Relaxed structures from a DFT study of the reaction SiH2Cl* → SiH2* + Cl* (decomposition of an adsorbed fragment; the group's Cl moves to a surface Si atom that is three or more bonds from its site, and its Si atom bonds to a surface Si atom that is two bonds from its site) at the two atoms of one dimer (Si-SiH2Cl and Si-Cl) on otherwise clean Si(001)-2×1, strained by −1.5% in its plane

They can include metastable forms and reference structures, such as a clean host or a free molecule. Learned potentials proposed many of the starting structures, and made any amorphous part.

A slab (Cl2H34Si113), relaxed in r2SCAN+rVV10 with the first 64 atoms held:
149
Lattice="15.1441 0 0 0 15.1441 0 0 0 25" pbc="T T F"
H 1.893 0.771 6
H 5.679 0.771 6
H 9.465 0.771 6
H 13.251 0.771 6
H 1.893 3.015 6
H 5.679 3.015 6
H 9.465 3.015 6
H 13.251 3.015 6
H 1.893 4.557 6
H 5.679 4.557 6
H 9.465 4.557 6
H 13.251 4.557 6
H 1.893 6.801 6
H 5.679 6.801 6
H 9.465 6.801 6
H 13.251 6.801 6
H 1.893 8.343 6
H 5.679 8.343 6
H 9.465 8.343 6
H 13.251 8.343 6
H 1.893 10.587 6
H 5.679 10.587 6
H 9.465 10.587 6
H 13.251 10.587 6
H 1.893 12.129 6
H 5.679 12.129 6
H 9.465 12.129 6
H 13.251 12.129 6
H 1.893 14.373 6
H 5.679 14.373 6
H 9.465 14.373 6
H 13.251 14.373 6
Si 1.893 1.893 6.98
Si 5.679 1.893 6.98
Si 9.465 1.893 6.98
Si 13.251 1.893 6.98
Si 1.893 5.679 6.98
Si 5.679 5.679 6.98
Si 9.465 5.679 6.98
Si 13.251 5.679 6.98
Si 1.893 9.465 6.98
Si 5.679 9.465 6.98
Si 9.465 9.465 6.98
Si 13.251 9.465 6.98
Si 1.893 13.251 6.98
Si 5.679 13.251 6.98
Si 9.465 13.251 6.98
Si 13.251 13.251 6.98
Si 0 1.893 8.354
Si 3.786 1.893 8.354
Si 7.572 1.893 8.354
Si 11.358 1.893 8.354
Si 0 5.679 8.354
Si 3.786 5.679 8.354
Si 7.572 5.679 8.354
Si 11.358 5.679 8.354
Si 0 9.465 8.354
Si 3.786 9.465 8.354
Si 7.572 9.465 8.354
Si 11.358 9.465 8.354
Si 0 13.251 8.354
Si 3.786 13.251 8.354
Si 7.572 13.251 8.354
Si 11.358 13.251 8.354
Si 3.81 0.003 9.736
Si 7.512 0.003 9.737
Si 11.354 0.006 9.743
Si 3.841 3.778 9.714
Si 7.55 3.784 9.716
Si 11.437 3.774 9.708
Si 15.135 3.784 9.722
Si 3.802 7.579 9.718
Si 7.52 7.573 9.719
Si 11.404 7.586 9.707
Si 15.094 7.576 9.721
Si 3.845 11.356 9.731
Si 7.553 11.357 9.735
Si 11.393 11.35 9.747
Si 15.112 11.358 9.73
Si 15.078 15.143 9.725
Si 1.863 -0.001 11.001
Si 1.924 3.784 11.005
Si 9.505 3.757 10.96
Si 1.873 7.572 11.005
Si 9.47 7.607 10.963
Si 1.91 11.359 11.001
Si 9.42 0.026 11.055
Si 9.464 11.34 11.056
Si 5.659 0.009 11.218
Si 5.693 3.762 11.171
Si 13.288 3.781 11.181
Si 5.65 7.587 11.171
Si 13.242 7.586 11.184
Si 5.708 11.357 11.205
Si 13.262 11.353 11.207
Si 13.216 15.136 11.191
Si 9.579 5.681 12.201
Si 1.883 1.891 12.349
Si 1.879 9.467 12.348
Si 1.884 13.251 12.348
Si 9.386 1.941 12.401
Si 1.92 5.678 12.351
Si 9.439 9.428 12.407
Si 9.447 13.256 12.38
Si 5.659 5.674 12.533
Si 13.259 1.889 12.601
Si 13.306 5.682 12.578
Si 5.668 9.457 12.627
Si 13.23 9.461 12.634
Si 5.674 13.25 12.629
Si 13.236 13.251 12.627
Si 5.687 1.905 12.652
Si 7.75 5.669 13.565
Si 11.25 1.932 13.847
Si 11.302 5.683 13.792
Si 0.091 1.773 13.9
Si 3.678 2.006 13.891
Si 3.721 5.565 13.893
Si 0.122 5.79 13.886
Si 0.087 9.344 13.898
Si 11.223 9.519 13.908
Si 3.674 9.582 13.887
Si 3.677 13.138 13.894
Si 11.248 13.137 13.923
Si 0.089 13.358 13.893
Si 7.655 13.358 13.927
Si 7.648 1.9 14.007
Si 7.622 9.352 13.975
Si 2.788 0.001 14.635
Si 0.991 3.78 14.632
Si 2.807 7.566 14.624
Si 0.98 11.35 14.634
Si 8.572 11.36 14.689
Si 10.309 15.121 14.662
Si 10.671 7.547 15.05
Si 10.615 3.836 15.056
Si 8.224 3.963 15.092
Si 8.281 7.353 15.1
Si 8.111 0.023 15.401
Si 3.208 3.786 15.39
Si 0.595 7.564 15.394
Si 10.785 11.332 15.382
Si 3.196 11.357 15.395
Si 0.573 15.136 15.396
H 6.008 5.694 16.551
Si 7.499 5.669 16.623
Cl 11.437 3.796 16.963
Cl 11.452 7.525 16.974
H 7.909 5.67 18.054

A slab (Cl2H34Si113), relaxed in r2SCAN+rVV10 with the first 64 atoms held:
149
Lattice="15.1441 0 0 0 15.1441 0 0 0 25" pbc="T T F"
H 1.893 0.771 6
H 5.679 0.771 6
H 9.465 0.771 6
H 13.251 0.771 6
H 1.893 3.015 6
H 5.679 3.015 6
H 9.465 3.015 6
H 13.251 3.015 6
H 1.893 4.557 6
H 5.679 4.557 6
H 9.465 4.557 6
H 13.251 4.557 6
H 1.893 6.801 6
H 5.679 6.801 6
H 9.465 6.801 6
H 13.251 6.801 6
H 1.893 8.343 6
H 5.679 8.343 6
H 9.465 8.343 6
H 13.251 8.343 6
H 1.893 10.587 6
H 5.679 10.587 6
H 9.465 10.587 6
H 13.251 10.587 6
H 1.893 12.129 6
H 5.679 12.129 6
H 9.465 12.129 6
H 13.251 12.129 6
H 1.893 14.373 6
H 5.679 14.373 6
H 9.465 14.373 6
H 13.251 14.373 6
Si 1.893 1.893 6.98
Si 5.679 1.893 6.98
Si 9.465 1.893 6.98
Si 13.251 1.893 6.98
Si 1.893 5.679 6.98
Si 5.679 5.679 6.98
Si 9.465 5.679 6.98
Si 13.251 5.679 6.98
Si 1.893 9.465 6.98
Si 5.679 9.465 6.98
Si 9.465 9.465 6.98
Si 13.251 9.465 6.98
Si 1.893 13.251 6.98
Si 5.679 13.251 6.98
Si 9.465 13.251 6.98
Si 13.251 13.251 6.98
Si 0 1.893 8.354
Si 3.786 1.893 8.354
Si 7.572 1.893 8.354
Si 11.358 1.893 8.354
Si 0 5.679 8.354
Si 3.786 5.679 8.354
Si 7.572 5.679 8.354
Si 11.358 5.679 8.354
Si 0 9.465 8.354
Si 3.786 9.465 8.354
Si 7.572 9.465 8.354
Si 11.358 9.465 8.354
Si 0 13.251 8.354
Si 3.786 13.251 8.354
Si 7.572 13.251 8.354
Si 11.358 13.251 8.354
Si 3.819 0.001 9.734
Si 11.356 0.009 9.748
Si 3.835 3.778 9.71
Si 7.54 3.781 9.711
Si 11.43 3.773 9.706
Si 15.135 3.782 9.717
Si 3.802 7.579 9.715
Si 7.517 7.575 9.719
Si 11.402 7.584 9.706
Si 15.098 7.577 9.716
Si 3.849 11.356 9.732
Si 7.557 11.359 9.742
Si 15.114 11.357 9.735
Si 15.086 15.14 9.723
Si 7.529 0.009 9.75
Si 11.392 11.351 9.75
Si 1.92 3.784 11.003
Si 9.494 3.758 10.953
Si 1.874 7.577 11.004
Si 9.469 7.648 10.963
Si 1.915 11.358 11.004
Si 1.871 15.136 10.999
Si 9.441 0.023 11.091
Si 9.469 11.355 11.067
Si 5.683 3.759 11.165
Si 13.284 3.772 11.169
Si 5.646 7.6 11.169
Si 13.246 7.596 11.172
Si 13.261 11.348 11.209
Si 5.706 11.357 11.209
Si 5.665 15.137 11.218
Si 13.224 15.116 11.186
Si 9.531 5.697 12.165
Si 1.887 1.887 12.339
Si 1.912 5.68 12.343
Si 9.382 1.974 12.441
Si 9.435 9.448 12.424
Si 1.882 9.466 12.355
Si 1.89 13.25 12.354
Si 9.443 13.255 12.424
Si 5.633 5.677 12.514
Si 13.327 5.68 12.543
Si 5.67 1.897 12.634
Si 13.288 1.876 12.581
Si 5.68 9.46 12.636
Si 13.221 9.456 12.638
Si 5.691 13.243 12.644
Si 13.227 13.241 12.636
Si 7.713 5.686 13.554
Si 11.312 5.718 13.722
Si 0.105 1.76 13.897
Si 11.321 1.816 13.891
Si 3.672 1.999 13.886
Si 3.707 5.569 13.886
Si 0.12 5.791 13.885
Si 0.081 9.342 13.894
Si 11.223 9.524 13.922
Si 3.683 9.585 13.893
Si 3.688 13.131 13.899
Si 7.671 13.272 13.94
Si 0.088 13.351 13.888
Si 7.607 1.865 14.01
Si 7.642 9.421 13.966
Si 11.258 13.064 13.956
Si 0.988 3.776 14.622
Si 10.424 3.791 14.604
Si 2.805 7.575 14.624
Si 0.978 11.345 14.633
Si 2.79 15.133 14.636
Si 10.273 15.036 14.664
Si 10.634 7.532 15.03
Si 8.122 3.949 15.083
Si 8.245 7.385 15.069
Si 8.331 11.344 15.143
Si 3.202 3.785 15.379
Si 0.591 7.565 15.392
Si 10.745 11.295 15.421
Si 3.19 11.356 15.398
Si 0.573 15.125 15.397
Si 8.074 15.13 15.372
H 6.04 5.684 16.607
Si 7.532 5.712 16.62
Cl 11.417 7.351 16.951
Cl 7.391 11.341 17.009
H 8.004 5.683 18.031

A slab (Cl2H34Si113), relaxed in r2SCAN+rVV10 with the first 64 atoms held:
149
Lattice="15.1441 0 0 0 15.1441 0 0 0 25" pbc="T T F"
H 1.893 0.771 6
H 5.679 0.771 6
H 9.465 0.771 6
H 13.251 0.771 6
H 1.893 3.015 6
H 5.679 3.015 6
H 9.465 3.015 6
H 13.251 3.015 6
H 1.893 4.557 6
H 5.679 4.557 6
H 9.465 4.557 6
H 13.251 4.557 6
H 1.893 6.801 6
H 5.679 6.801 6
H 9.465 6.801 6
H 13.251 6.801 6
H 1.893 8.343 6
H 5.679 8.343 6
H 9.465 8.343 6
H 13.251 8.343 6
H 1.893 10.587 6
H 5.679 10.587 6
H 9.465 10.587 6
H 13.251 10.587 6
H 1.893 12.129 6
H 5.679 12.129 6
H 9.465 12.129 6
H 13.251 12.129 6
H 1.893 14.373 6
H 5.679 14.373 6
H 9.465 14.373 6
H 13.251 14.373 6
Si 1.893 1.893 6.98
Si 5.679 1.893 6.98
Si 9.465 1.893 6.98
Si 13.251 1.893 6.98
Si 1.893 5.679 6.98
Si 5.679 5.679 6.98
Si 9.465 5.679 6.98
Si 13.251 5.679 6.98
Si 1.893 9.465 6.98
Si 5.679 9.465 6.98
Si 9.465 9.465 6.98
Si 13.251 9.465 6.98
Si 1.893 13.251 6.98
Si 5.679 13.251 6.98
Si 9.465 13.251 6.98
Si 13.251 13.251 6.98
Si 0 1.893 8.354
Si 3.786 1.893 8.354
Si 7.572 1.893 8.354
Si 11.358 1.893 8.354
Si 0 5.679 8.354
Si 3.786 5.679 8.354
Si 7.572 5.679 8.354
Si 11.358 5.679 8.354
Si 0 9.465 8.354
Si 3.786 9.465 8.354
Si 7.572 9.465 8.354
Si 11.358 9.465 8.354
Si 0 13.251 8.354
Si 3.786 13.251 8.354
Si 7.572 13.251 8.354
Si 11.358 13.251 8.354
Si 7.529 -0.001 9.749
Si 3.834 3.789 9.725
Si 7.536 3.788 9.728
Si 15.11 3.788 9.724
Si 3.805 7.566 9.718
Si 7.524 7.567 9.721
Si 11.412 7.558 9.702
Si 15.1 7.571 9.717
Si 3.837 11.364 9.708
Si 7.562 11.367 9.725
Si 11.439 11.372 9.711
Si 15.135 11.36 9.722
Si 3.816 15.142 9.736
Si 15.08 15.14 9.722
Si 11.375 3.789 9.753
Si 11.348 15.138 9.752
Si 1.867 -0.001 10.998
Si 1.903 3.787 11
Si 9.482 7.533 10.956
Si 1.875 7.573 11.005
Si 1.925 11.356 11.002
Si 9.518 11.406 10.98
Si 9.433 3.812 11.06
Si 9.426 15.123 11.095
Si 5.688 3.796 11.194
Si 13.259 3.797 11.191
Si 5.652 7.557 11.17
Si 13.251 7.569 11.174
Si 5.687 11.368 11.155
Si 13.293 11.356 11.184
Si 5.669 15.134 11.219
Si 13.221 15.131 11.189
Si 9.579 9.462 12.181
Si 1.878 1.892 12.341
Si 1.879 5.678 12.348
Si 1.89 13.251 12.343
Si 9.433 1.907 12.412
Si 9.417 5.716 12.405
Si 1.918 9.466 12.354
Si 5.665 9.469 12.533
Si 9.432 13.224 12.469
Si 5.64 1.904 12.615
Si 13.274 1.891 12.588
Si 5.667 5.688 12.623
Si 13.248 5.692 12.61
Si 13.288 9.458 12.585
Si 5.669 13.22 12.632
Si 13.265 13.237 12.616
Si 7.76 9.469 13.552
Si 11.272 9.497 13.78
Si 0.095 1.779 13.892
Si 3.66 2.013 13.891
Si 7.59 1.952 13.94
Si 11.295 1.953 13.851
Si 3.675 5.563 13.883
Si 11.245 5.696 13.868
Si 0.087 5.801 13.896
Si 0.113 9.351 13.885
Si 3.724 9.579 13.891
Si 3.677 13.13 13.892
Si 11.311 13.106 13.949
Si 0.105 13.361 13.891
Si 7.627 5.753 13.95
Si 7.611 13.08 13.986
Si 0.972 3.792 14.633
Si 2.81 7.578 14.622
Si 0.997 11.353 14.631
Si 2.791 15.141 14.628
Si 10.535 15.107 14.732
Si 8.264 15.109 14.92
Si 10.633 7.635 15.033
Si 10.621 3.807 15.104
Si 8.239 7.764 15.077
Si 8.314 11.114 15.122
Si 8.22 3.838 15.15
Si 10.723 11.243 15.231
Si 3.188 3.792 15.394
Si 0.597 7.579 15.39
Si 3.212 11.352 15.393
Si 0.578 15.142 15.391
H 5.965 9.446 16.481
Si 7.453 9.435 16.604
Cl 11.458 3.779 17.004
Cl 11.424 7.708 16.954
H 7.81 9.405 18.05

A slab (Cl2H34Si113), relaxed in r2SCAN+rVV10 with the first 64 atoms held:
149
Lattice="15.1441 0 0 0 15.1441 0 0 0 25" pbc="T T F"
H 1.893 0.771 6
H 5.679 0.771 6
H 9.465 0.771 6
H 13.251 0.771 6
H 1.893 3.015 6
H 5.679 3.015 6
H 9.465 3.015 6
H 13.251 3.015 6
H 1.893 4.557 6
H 5.679 4.557 6
H 9.465 4.557 6
H 13.251 4.557 6
H 1.893 6.801 6
H 5.679 6.801 6
H 9.465 6.801 6
H 13.251 6.801 6
H 1.893 8.343 6
H 5.679 8.343 6
H 9.465 8.343 6
H 13.251 8.343 6
H 1.893 10.587 6
H 5.679 10.587 6
H 9.465 10.587 6
H 13.251 10.587 6
H 1.893 12.129 6
H 5.679 12.129 6
H 9.465 12.129 6
H 13.251 12.129 6
H 1.893 14.373 6
H 5.679 14.373 6
H 9.465 14.373 6
H 13.251 14.373 6
Si 1.893 1.893 6.98
Si 5.679 1.893 6.98
Si 9.465 1.893 6.98
Si 13.251 1.893 6.98
Si 1.893 5.679 6.98
Si 5.679 5.679 6.98
Si 9.465 5.679 6.98
Si 13.251 5.679 6.98
Si 1.893 9.465 6.98
Si 5.679 9.465 6.98
Si 9.465 9.465 6.98
Si 13.251 9.465 6.98
Si 1.893 13.251 6.98
Si 5.679 13.251 6.98
Si 9.465 13.251 6.98
Si 13.251 13.251 6.98
Si 0 1.893 8.354
Si 3.786 1.893 8.354
Si 7.572 1.893 8.354
Si 11.358 1.893 8.354
Si 0 5.679 8.354
Si 3.786 5.679 8.354
Si 7.572 5.679 8.354
Si 11.358 5.679 8.354
Si 0 9.465 8.354
Si 3.786 9.465 8.354
Si 7.572 9.465 8.354
Si 11.358 9.465 8.354
Si 0 13.251 8.354
Si 3.786 13.251 8.354
Si 7.572 13.251 8.354
Si 11.358 13.251 8.354
Si 3.835 3.789 9.726
Si 7.54 3.791 9.727
Si 11.382 3.793 9.749
Si 15.105 3.785 9.731
Si 3.809 7.565 9.719
Si 7.528 7.567 9.724
Si 11.407 7.558 9.707
Si 15.106 7.57 9.713
Si 3.832 11.365 9.711
Si 7.543 11.36 9.713
Si 11.427 11.372 9.715
Si 15.122 11.363 9.727
Si 3.814 15.14 9.737
Si 7.534 15.141 9.746
Si 11.366 15.138 9.745
Si 15.084 15.143 9.722
Si 1.867 0.001 11.004
Si 1.904 3.785 11
Si 9.443 3.816 11.049
Si 9.479 7.526 10.974
Si 1.879 7.572 11.005
Si 1.916 11.359 11.002
Si 9.488 11.395 10.964
Si 9.444 15.124 11.075
Si 5.693 3.795 11.195
Si 13.253 3.784 11.207
Si 5.657 7.554 11.175
Si 13.256 7.567 11.166
Si 5.684 11.372 11.16
Si 13.276 11.375 11.195
Si 5.672 15.133 11.21
Si 13.232 15.141 11.193
Si 9.576 9.463 12.189
Si 1.882 1.895 12.349
Si 1.882 5.677 12.347
Si 1.921 9.467 12.349
Si 1.884 13.251 12.349
Si 9.477 1.913 12.372
Si 9.421 5.706 12.424
Si 9.45 13.203 12.428
Si 5.661 9.469 12.536
Si 5.654 1.897 12.606
Si 13.24 1.882 12.622
Si 5.669 5.684 12.633
Si 13.257 5.695 12.605
Si 13.308 9.46 12.57
Si 5.675 13.231 12.633
Si 13.234 13.259 12.634
Si 7.755 9.461 13.561
Si 11.301 9.475 13.769
Si 0.088 1.78 13.893
Si 11.247 1.833 13.896
Si 7.642 1.936 13.876
Si 3.674 2.013 13.893
Si 3.674 5.562 13.886
Si 11.262 5.701 13.872
Si 0.093 5.801 13.896
Si 0.123 9.353 13.883
Si 3.721 9.581 13.893
Si 3.678 13.133 13.89
Si 11.243 13.299 13.933
Si 0.09 13.369 13.896
Si 7.624 5.752 13.981
Si 7.627 13.119 13.991
Si 2.798 0 14.63
Si 0.972 3.788 14.635
Si 2.809 7.579 14.623
Si 0.991 11.364 14.63
Si 8.602 15.119 14.684
Si 10.646 7.636 15.045
Si 10.683 11.317 15.038
Si 8.308 3.81 15.097
Si 10.705 3.778 15.081
Si 8.252 7.767 15.094
Si 8.305 11.129 15.11
Si 10.809 0.008 15.339
Si 0.587 0.003 15.391
Si 3.19 3.79 15.396
Si 0.597 7.581 15.392
Si 3.209 11.356 15.392
H 5.995 9.471 16.51
Si 7.483 9.453 16.617
Cl 11.515 3.783 16.992
Cl 11.438 7.735 16.964
H 7.86 9.442 18.057

A slab (Cl2H34Si113), relaxed in r2SCAN+rVV10 with the first 64 atoms held:
149
Lattice="15.1441 0 0 0 15.1441 0 0 0 25" pbc="T T F"
H 1.893 0.771 6
H 5.679 0.771 6
H 9.465 0.771 6
H 13.251 0.771 6
H 1.893 3.015 6
H 5.679 3.015 6
H 9.465 3.015 6
H 13.251 3.015 6
H 1.893 4.557 6
H 5.679 4.557 6
H 9.465 4.557 6
H 13.251 4.557 6
H 1.893 6.801 6
H 5.679 6.801 6
H 9.465 6.801 6
H 13.251 6.801 6
H 1.893 8.343 6
H 5.679 8.343 6
H 9.465 8.343 6
H 13.251 8.343 6
H 1.893 10.587 6
H 5.679 10.587 6
H 9.465 10.587 6
H 13.251 10.587 6
H 1.893 12.129 6
H 5.679 12.129 6
H 9.465 12.129 6
H 13.251 12.129 6
H 1.893 14.373 6
H 5.679 14.373 6
H 9.465 14.373 6
H 13.251 14.373 6
Si 1.893 1.893 6.98
Si 5.679 1.893 6.98
Si 9.465 1.893 6.98
Si 13.251 1.893 6.98
Si 1.893 5.679 6.98
Si 5.679 5.679 6.98
Si 9.465 5.679 6.98
Si 13.251 5.679 6.98
Si 1.893 9.465 6.98
Si 5.679 9.465 6.98
Si 9.465 9.465 6.98
Si 13.251 9.465 6.98
Si 1.893 13.251 6.98
Si 5.679 13.251 6.98
Si 9.465 13.251 6.98
Si 13.251 13.251 6.98
Si 0 1.893 8.354
Si 3.786 1.893 8.354
Si 7.572 1.893 8.354
Si 11.358 1.893 8.354
Si 0 5.679 8.354
Si 3.786 5.679 8.354
Si 7.572 5.679 8.354
Si 11.358 5.679 8.354
Si 0 9.465 8.354
Si 3.786 9.465 8.354
Si 7.572 9.465 8.354
Si 11.358 9.465 8.354
Si 0 13.251 8.354
Si 3.786 13.251 8.354
Si 7.572 13.251 8.354
Si 11.358 13.251 8.354
Si 15.078 0.002 9.725
Si 3.846 3.788 9.732
Si 7.552 3.787 9.735
Si 11.393 3.793 9.748
Si 15.112 3.786 9.731
Si 3.802 7.566 9.718
Si 7.52 7.571 9.72
Si 11.404 7.559 9.708
Si 15.094 7.569 9.721
Si 3.841 11.366 9.715
Si 7.55 11.36 9.716
Si 11.436 11.37 9.709
Si 15.135 11.36 9.723
Si 3.81 15.141 9.736
Si 7.512 15.141 9.738
Si 11.353 15.138 9.743
Si 1.863 0.003 11.002
Si 1.91 3.788 11.001
Si 9.47 7.538 10.964
Si 1.873 7.574 11.006
Si 1.924 11.361 11.005
Si 9.504 11.387 10.96
Si 9.463 3.805 11.057
Si 9.42 15.118 11.056
Si 13.216 0.008 11.191
Si 5.708 3.786 11.206
Si 13.262 3.791 11.208
Si 5.65 7.557 11.172
Si 13.242 7.558 11.184
Si 5.693 11.382 11.171
Si 13.288 11.363 11.181
Si 5.659 15.135 11.218
Si 9.58 9.464 12.202
Si 1.884 1.896 12.347
Si 1.879 5.679 12.349
Si 1.882 13.255 12.349
Si 9.448 1.888 12.38
Si 9.438 5.718 12.407
Si 1.92 9.468 12.351
Si 9.386 13.203 12.402
Si 5.66 9.469 12.534
Si 5.674 1.893 12.63
Si 13.236 1.893 12.627
Si 5.669 5.686 12.627
Si 13.23 5.683 12.633
Si 13.306 9.462 12.578
Si 13.257 13.254 12.6
Si 5.686 13.239 12.651
Si 7.751 9.473 13.566
Si 11.303 9.462 13.793
Si 11.25 13.212 13.849
Si 0.089 1.783 13.893
Si 7.655 1.785 13.927
Si 3.676 2.007 13.894
Si 11.249 2.007 13.923
Si 3.675 5.563 13.888
Si 11.223 5.626 13.907
Si 0.087 5.797 13.897
Si 0.122 9.35 13.887
Si 3.721 9.581 13.894
Si 3.677 13.139 13.891
Si 0.09 13.366 13.898
Si 7.622 5.79 13.975
Si 7.647 13.241 14.007
Si 2.787 0 14.634
Si 0.98 3.79 14.634
Si 2.808 7.579 14.624
Si 0.99 11.361 14.632
Si 10.311 0.023 14.666
Si 8.573 3.783 14.691
Si 10.672 7.597 15.05
Si 8.281 7.789 15.101
Si 8.223 11.179 15.093
Si 10.615 11.308 15.057
Si 0.572 0.004 15.394
Si 3.195 3.787 15.395
Si 10.787 3.813 15.38
Si 0.596 7.577 15.393
Si 3.207 11.36 15.39
Si 8.112 15.119 15.398
H 6.006 9.448 16.538
Si 7.496 9.472 16.621
Cl 11.455 7.619 16.974
Cl 11.434 11.352 16.967
H 7.896 9.47 18.055
